Relaxed structures: R-3m NiCl2(0001) on Fd-3m ZnGa2O4(111)

6 cells of NiCl2(0001) on 2 of ZnGa2O4(111), with [01-10] along [1-10]; the film is strained by −1.4% and −1.4% in the plane and +1.5% along its normal. The learned potential PET-MAD placed the film on the substrate, for up to three pairs of terminations. DFT then relaxed up to 6 Å on each side of the interface, with the rest of the substrate held and the rest of the film rigid, and the same atoms of each slab alone.

The interface (48 Cl, 32 Ga, 24 Ni, 64 O and 16 Zn atoms), relaxed in r2SCAN+rVV10:
184
Lattice="-2.9424 5.0964 0 -8.8272 -5.0964 0 0 0 56" pbc="T T F"
Ga -5.886 3.393 7.472
Zn -5.973 -3.449 8.172
Zn -2.861 1.744 8.206
O -2.982 -0.127 8.316
O -7.248 2.604 8.334
O -4.54 2.577 8.325
O -10.18 -2.481 8.534
O -7.443 -2.467 8.491
O -8.798 -0.116 8.492
O -5.845 0.022 8.64
O -0.044 -0.025 8.624
Ga -8.789 -3.37 9.483
Ga -7.383 -0.867 9.464
Ga -10.254 -0.83 9.481
Ga -4.491 -0.826 9.668
Ga -5.906 1.618 9.668
Ga -4.317 4.302 9.697
O -2.935 -1.694 10.515
O -8.808 -1.688 10.621
O -7.503 -4.332 10.76
O -5.855 -1.556 10.797
O -7.217 0.804 10.799
O -4.504 0.796 10.775
O -1.366 0.766 10.8
O -2.961 3.531 10.801
Zn -5.932 -3.425 11.427
Zn -2.898 1.725 11.462
Ga -8.792 -5.076 12.003
Ga -5.921 -0.02 12.029
Zn -8.835 -1.703 12.55
Zn -2.934 -1.694 12.608
O -8.827 -3.553 13.279
O -10.433 -0.772 13.279
O -7.222 -0.772 13.279
O -4.548 -0.772 13.279
O -1.337 -0.772 13.279
O -5.885 1.544 13.279
O -5.885 -3.398 13.389
O -2.942 1.699 13.389
Ga -7.356 -4.247 14.425
Ga -5.885 -1.699 14.425
Ga -7.356 0.849 14.425
Ga -4.414 0.849 14.425
Ga -1.471 0.849 14.425
Ga -2.942 3.398 14.425
O -5.885 0 15.462
O 0 0 15.462
O -7.222 -2.626 15.572
O -4.548 -2.626 15.572
O -8.827 0.155 15.572
O -2.942 0.155 15.572
O -4.279 2.471 15.572
O -1.606 2.471 15.572
Zn -8.827 -1.699 16.227
Zn -2.942 -1.699 16.227
Ga -5.885 -3.398 16.828
Ga -2.942 1.699 16.828
Zn -5.885 0 17.428
Zn 0 0 17.428
O -7.222 -4.169 18.084
O -5.885 -1.854 18.084
O -7.49 0.927 18.084
O -4.279 0.927 18.084
O -1.605 0.927 18.084
O -2.942 3.243 18.084
O -8.827 -1.699 18.193
O -2.942 -1.699 18.193
Ga -7.356 -2.548 19.23
Ga -4.414 -2.548 19.23
Ga -8.827 0 19.23
Ga -2.942 0 19.23
Ga -4.414 2.548 19.23
Ga -1.471 2.548 19.23
O -5.885 -3.398 20.267
O -2.942 1.699 20.267
O -8.827 -3.243 20.377
O -10.164 -0.927 20.377
O -7.49 -0.927 20.377
O -4.279 -0.927 20.377
O -1.605 -0.927 20.377
O -5.885 1.854 20.377
Zn -5.892 -0.004 21.042
Zn -8.821 -5.093 21.098
Ga -2.913 -1.682 21.62
Ga -8.86 -1.718 21.651
Zn -5.925 -3.422 22.196
Zn -2.899 1.724 22.222
O -10.154 -2.465 22.911
O -7.472 -2.47 22.869
O -4.314 -2.491 22.869
O -8.817 -0.14 22.869
O -2.956 -0.143 22.866
O -4.544 2.607 22.866
O -2.952 5.089 23.048
O -5.887 -0.002 23.096
Ga -7.431 -0.893 23.971
Ga -4.347 -0.874 23.982
Ga -5.873 1.767 23.983
Ga -8.836 -3.413 24.167
Ga -10.316 -0.851 24.168
Ga -4.395 4.256 24.151
O -5.917 3.378 25.019
O -7.464 -4.31 25.148
O -8.784 -1.675 25.052
O -1.382 0.773 25.171
O -2.964 3.512 25.175
O -5.857 -1.555 25.286
O -7.218 0.802 25.287
O -4.53 0.782 25.276
Zn -5.942 -3.43 25.505
Zn -2.884 1.731 25.502
Ga -5.878 0.003 26.201
Cl -5.828 -3.353 28.444
Cl -8.756 -1.672 28.431
Cl -2.892 -1.657 28.448
Cl -11.704 0.026 28.419
Cl -2.879 1.72 28.432
Cl -5.831 0.038 28.465
Ni -9.722 -3.385 29.764
Ni -6.868 -1.715 29.844
Ni -9.766 0.006 29.764
Ni -3.784 0.038 29.844
Ni -6.839 1.816 29.844
Ni -3.847 3.445 29.761
Cl -10.718 -1.69 31.113
Cl -7.792 0.052 31.115
Cl -4.841 1.738 31.113
Cl -7.792 -3.403 31.153
Cl -4.88 -1.614 31.155
Cl -1.86 0.029 31.153
Cl -9.746 -3.363 34.231
Cl -6.803 -1.664 34.231
Cl -9.746 0.034 34.231
Cl -3.861 0.034 34.231
Cl -6.803 1.733 34.231
Cl -3.861 3.432 34.231
Ni -7.784 -3.363 35.57
Ni -10.726 -1.664 35.57
Ni -4.842 -1.664 35.57
Ni -7.784 0.034 35.57
Ni -1.899 0.034 35.57
Ni -4.842 1.733 35.57
Cl -8.765 -1.664 36.909
Cl -11.707 0.034 36.909
Cl -5.822 0.034 36.909
Cl -8.765 1.733 36.909
Cl -2.88 1.733 36.909
Cl -5.822 3.432 36.909
Cl -7.784 -3.363 40.017
Cl -10.726 -1.664 40.017
Cl -4.842 -1.664 40.017
Cl -7.784 0.034 40.017
Cl -1.899 0.034 40.017
Cl -4.842 1.733 40.017
Ni -8.765 -1.664 41.356
Ni -11.707 0.034 41.356
Ni -5.822 0.034 41.356
Ni -8.765 1.733 41.356
Ni -2.88 1.733 41.356
Ni -5.822 3.432 41.356
Cl -9.746 -3.363 42.695
Cl -6.803 -1.664 42.695
Cl -9.746 0.034 42.695
Cl -3.861 0.034 42.695
Cl -6.803 1.733 42.695
Cl -3.861 3.432 42.695
Cl -8.765 -1.664 45.803
Cl -11.707 0.034 45.803
Cl -5.822 0.034 45.803
Cl -8.765 1.733 45.803
Cl -2.88 1.733 45.803
Cl -5.822 3.432 45.803
Ni -9.746 -3.363 47.142
Ni -6.803 -1.664 47.142
Ni -9.746 0.034 47.142
Ni -3.861 0.034 47.142
Ni -6.803 1.733 47.142
Ni -3.861 3.432 47.142
Cl -7.784 -3.363 48.482
Cl -10.726 -1.664 48.482
Cl -4.842 -1.664 48.482
Cl -7.784 0.034 48.482
Cl -1.899 0.034 48.482
Cl -4.842 1.733 48.482

The strained slab of R-3m NiCl2(0001) alone (48 Cl and 24 Ni atoms), relaxed in r2SCAN+rVV10:
72
Lattice="-2.9424 5.0964 0 -8.8272 -5.0964 0 0 0 33.6" pbc="T T F"
Cl -8.764 -1.664 6.781
Cl -11.707 0.035 6.781
Cl -5.822 0.035 6.781
Cl -8.764 1.734 6.781
Cl -2.879 1.734 6.781
Cl -5.822 3.432 6.781
Ni -9.745 -3.363 8.12
Ni -6.803 -1.664 8.12
Ni -9.745 0.035 8.12
Ni -3.86 0.035 8.12
Ni -6.803 1.734 8.12
Ni -3.86 3.432 8.12
Cl -7.783 -3.363 9.46
Cl -10.726 -1.664 9.46
Cl -4.841 -1.664 9.46
Cl -7.783 0.035 9.46
Cl -1.899 0.035 9.46
Cl -4.841 1.734 9.46
Cl -9.745 -3.363 12.568
Cl -6.803 -1.664 12.568
Cl -9.745 0.035 12.568
Cl -3.86 0.035 12.568
Cl -6.803 1.734 12.568
Cl -3.86 3.432 12.568
Ni -7.783 -3.363 13.907
Ni -10.726 -1.664 13.907
Ni -4.841 -1.664 13.907
Ni -7.783 0.035 13.907
Ni -1.899 0.035 13.907
Ni -4.841 1.734 13.907
Cl -8.764 -1.664 15.246
Cl -11.707 0.035 15.246
Cl -5.822 0.035 15.246
Cl -8.764 1.734 15.246
Cl -2.879 1.734 15.246
Cl -5.822 3.432 15.246
Cl -7.783 -3.363 18.354
Cl -10.726 -1.664 18.354
Cl -4.841 -1.664 18.354
Cl -7.783 0.035 18.354
Cl -1.899 0.035 18.354
Cl -4.841 1.734 18.354
Ni -8.764 -1.664 19.693
Ni -11.707 0.035 19.693
Ni -5.822 0.035 19.693
Ni -8.764 1.734 19.693
Ni -2.879 1.734 19.693
Ni -5.822 3.432 19.693
Cl -9.745 -3.363 21.032
Cl -6.803 -1.664 21.032
Cl -9.745 0.035 21.032
Cl -3.86 0.035 21.032
Cl -6.803 1.734 21.032
Cl -3.86 3.432 21.032
Cl -8.764 -1.664 24.14
Cl -11.707 0.035 24.14
Cl -5.822 0.035 24.14
Cl -8.764 1.734 24.14
Cl -2.879 1.734 24.14
Cl -5.822 3.432 24.14
Ni -9.745 -3.363 25.48
Ni -6.803 -1.664 25.48
Ni -9.745 0.035 25.48
Ni -3.86 0.035 25.48
Ni -6.803 1.734 25.48
Ni -3.86 3.432 25.48
Cl -7.783 -3.363 26.819
Cl -10.726 -1.664 26.819
Cl -4.841 -1.664 26.819
Cl -7.783 0.035 26.819
Cl -1.899 0.035 26.819
Cl -4.841 1.734 26.819
